Relaxed crystal structures

La6In2O (Fm-3m), relaxed in r2SCAN:
{"group": "Fm-3m", "cell": {"a": 10.27}, "sites": [["La", "24e", 0.2466, 0, 0], ["In", "8c", 0.25, 0.25, 0.25], ["O", "4a", 0, 0, 0]]}

ZrMnGe (P-62m), relaxed in PBEsol:
{"group": "P-62m", "cell": {"a": 6.625, "c": 3.785}, "sites": [["Zr", "3f", 0.4143, 0, 0], ["Mn", "3g", 0.7597, 0, 0.5], ["Ge", "1a", 0, 0, 0], ["Ge", "2d", "1/3", "2/3", 0.5]]}
